Relaxed surfaces of Y2AgGa (Fm-3m)

Miller indices refer to the conventional cell with roughly a = 7.2 Å. A slab's termination, or an adsorbate's site, needn't be the most stable one. Unless it was free, the lattice is the bulk crystal's, which may come from another functional.

A (110) slab (6 Ag, 6 Ga and 12 Y atoms), relaxed in r2SCAN:
24
Lattice="5.1 0 0 0 7.2124 0 0 0 28.0499" pbc="T T F"
Y 2.55 1.85 7.634
Ga 0 3.606 7.629
Y 2.55 5.363 7.634
Ag 0 0 7.865
Ga 2.55 0 10.139
Y 0 1.802 10.238
Ag 2.55 3.606 10.175
Y 0 5.41 10.238
Y 2.55 1.798 12.729
Y 2.55 5.414 12.729
Ag 0 0 12.766
Ga 0 3.606 12.772
Ga 2.55 0 15.278
Y 0 1.808 15.321
Ag 2.55 3.606 15.284
Y 0 5.404 15.321
Y 2.55 1.804 17.812
Y 2.55 5.409 17.812
Ag 0 0 17.875
Ga 0 3.606 17.911
Ag 2.55 3.606 20.185
Ga 2.55 0 20.421
Y 0 1.756 20.416
Y 0 5.456 20.416

A (111) slab (8 Ag, 8 Ga and 16 Y atoms), relaxed in r2SCAN:
32
Lattice="5.1 0 0 0 8.8334 0 0 0 31.9564" pbc="T T F"
Ag 0 0.011 7.98
Y 0 2.978 8.72
Y 2.55 7.322 8.717
Ga 2.55 1.509 9.586
Ga 0 5.856 9.603
Y 2.55 4.407 10.739
Y 0 0.014 10.813
Ag 0 2.956 11.794
Ag 2.55 7.355 11.826
Y 2.55 1.48 12.871
Y 0 5.886 12.861
Ga 0 -0.001 13.908
Ga 2.55 4.42 13.889
Y 0 2.943 14.941
Y 2.55 7.363 14.932
Ag 2.55 1.47 15.986
Ag 0 5.891 15.971
Y 2.55 4.418 17.015
Y 0 8.831 17.024
Ga 2.55 7.362 18.048
Ga 0 2.941 18.067
Y 2.55 1.475 19.095
Y 0 5.881 19.086
Ag 0 0.006 20.13
Ag 2.55 4.405 20.163
Y 2.55 7.347 21.143
Y 0 2.954 21.217
Ga 2.55 1.505 22.354
Ga 0 5.852 22.371
Y 0 0.039 23.239
Y 2.55 4.383 23.236
Ag 2.55 7.35 23.976

A (331) slab (14 Ag, 14 Ga and 28 Y atoms), relaxed in r2SCAN:
56
Lattice="10.1999 0 0 2.55 11.1151 0 0 0 26.8825" pbc="T T F"
Ag 2.551 10.881 7.993
Y 5.192 9.402 8.178
Y 10.106 9.405 8.172
Ga 2.548 7.736 8.445
Ga 7.651 7.67 8.501
Y 10.238 5.947 8.848
Y 5.063 5.952 8.854
Ag 2.554 4.117 9.474
Ag 7.644 4.184 9.457
Y 5.112 2.306 9.653
Y 10.187 2.329 9.684
Ga 2.584 0.632 10.024
Ga 7.617 0.609 10.042
Y 7.647 10.041 10.597
Y 2.553 10.009 10.68
Ag 5.093 8.233 10.975
Ag 10.209 8.22 10.957
Y 2.549 6.434 11.358
Y 7.652 6.459 11.367
Ga 5.101 4.655 11.712
Ga 10.199 4.675 11.737
Y 2.55 2.878 12.192
Y 7.65 2.882 12.175
Ag 5.106 1.207 12.66
Ag 10.194 1.217 12.709
Y 5.104 10.543 13.083
Y 10.195 10.528 13.08
Ga 7.644 8.797 13.425
Ga 2.556 8.754 13.457
Y 5.096 7.007 13.799
Y 10.205 7.022 13.803
Ag 2.544 5.228 14.223
Ag 7.656 5.218 14.173
Y 5.1 3.557 14.691
Y 10.2 3.553 14.708
Ga 7.651 1.76 15.146
Ga 2.549 1.781 15.17
Y 5.101 0.001 15.524
Y 2.548 11.091 15.516
Ag 5.107 9.317 15.907
Ag 10.191 9.33 15.925
Y 7.646 7.541 16.202
Y 2.553 7.509 16.285
Ga 10.233 5.826 16.841
Ga 5.066 5.803 16.858
Y 2.538 4.129 17.23
Y 7.663 4.106 17.198
Ag 5.096 2.318 17.409
Ag 10.206 2.251 17.425
Y 2.587 0.483 18.029
Y 7.612 0.488 18.035
Ga 7.652 9.814 18.437
Ga 2.549 9.88 18.382
Y 5.008 8.148 18.705
Y 10.294 8.145 18.711
Ag 7.649 6.669 18.889

A (211) slab (7 Ag, 7 Ga and 14 Y atoms), relaxed in r2SCAN:
28
Lattice="5.1 0 0 0 12.4923 0 0 0 24.1334" pbc="T T F"
Y 2.55 3.067 7.702
Y 2.55 9.196 7.755
Ga 2.55 6.176 7.903
Ag 2.55 12.427 7.88
Ga 0 2.118 9.033
Y 0 5.24 9.047
Ag 0 8.287 9.039
Y 0 11.486 9.088
Ag 2.55 4.262 10.454
Y 2.55 1.105 10.629
Ga 2.55 10.463 10.555
Y 2.55 7.338 10.673
Y 0 9.351 12.019
Ag 0 0 12.067
Y 0 3.141 12.115
Ga 0 6.246 12.067
Y 2.55 5.154 13.46
Y 2.55 11.387 13.505
Ga 2.55 2.029 13.578
Ag 2.55 8.231 13.68
Y 0 1.006 15.045
Ag 0 4.205 15.094
Y 0 7.252 15.086
Ga 0 10.374 15.1
Ga 2.55 6.317 16.231
Ag 2.55 0.066 16.254
Y 2.55 3.296 16.378
Y 2.55 9.425 16.431
